Relaxed surfaces of CrB4 (Immm)

Miller indices refer to the conventional cell with roughly a = 2.9 Å, b = 4.7 Å, c = 5.5 Å. A slab's termination, or an adsorbate's site, needn't be the most stable one. Unless it was free, the lattice is the bulk crystal's, which may come from another functional.

A (110) slab (24 B and 6 Cr atoms), relaxed in r2SCAN:
30
Lattice="3.8832 0 0 0.0443 3.883 0 0 0 27.4418" pbc="T T F"
B 1.919 0.748 7.254
B 0.77 1.911 7.254
Cr 3.922 3.877 7.709
B 3.114 1.88 7.992
B 1.915 3.093 7.992
B 3.609 0.948 9.576
B 0.989 3.598 9.576
Cr 2.875 2.843 10.089
B 2.082 0.847 10.526
B 0.87 2.073 10.526
B 3.838 2.58 12.015
B 2.623 3.808 12.015
Cr 1.836 1.815 12.508
B 3.714 1.046 12.979
B 1.089 3.702 12.979
B 2.797 1.552 14.463
B 1.584 2.779 14.463
Cr 0.792 0.783 14.934
B 2.673 0.018 15.427
B 0.049 2.673 15.427
B 1.758 0.525 16.916
B 0.545 1.751 16.916
Cr 3.68 3.638 17.353
B 2.902 1.65 17.866
B 1.683 2.883 17.866
B 3.397 0.718 19.45
B 0.757 3.388 19.45
Cr 2.634 2.604 19.733
B 1.857 0.687 20.188
B 0.709 1.85 20.188

A (100) slab (32 B and 8 Cr atoms), relaxed in r2SCAN:
40
Lattice="4.7311 0 0 0 5.4603 0 0 0 24.2531" pbc="T T F"
B 0.999 1.728 7.231
B 3.747 3.723 7.231
B 4.102 2.111 7.34
B 0.644 3.34 7.34
Cr 0.007 5.456 7.311
B 1.642 0.689 8.505
B 3.449 0.974 8.543
Cr 2.373 2.726 8.535
B 1.297 4.477 8.543
B 3.104 4.763 8.505
B 1.083 1.733 9.979
B 3.969 2.007 9.986
B 0.777 3.445 9.986
B 3.663 3.718 9.979
Cr 0.007 5.456 10.018
B 1.601 0.715 11.395
B 3.438 0.979 11.399
Cr 2.373 2.726 11.39
B 1.308 4.473 11.399
B 3.145 4.736 11.395
B 1.072 1.742 12.821
B 3.966 2.006 12.824
B 0.78 3.445 12.824
B 3.674 3.709 12.821
Cr 0.007 5.456 12.829
B 1.604 0.714 14.233
B 3.448 0.988 14.241
Cr 2.373 2.726 14.201
B 1.298 4.464 14.241
B 3.142 4.737 14.233
B 1.084 1.747 15.677
B 4.007 2.032 15.715
B 0.739 3.419 15.715
B 3.662 3.704 15.677
Cr 0.007 5.456 15.685
B 1.736 0.61 16.879
Cr 2.373 2.726 16.908
B 3.01 4.841 16.879
B 3.365 0.993 16.988
B 1.381 4.458 16.988
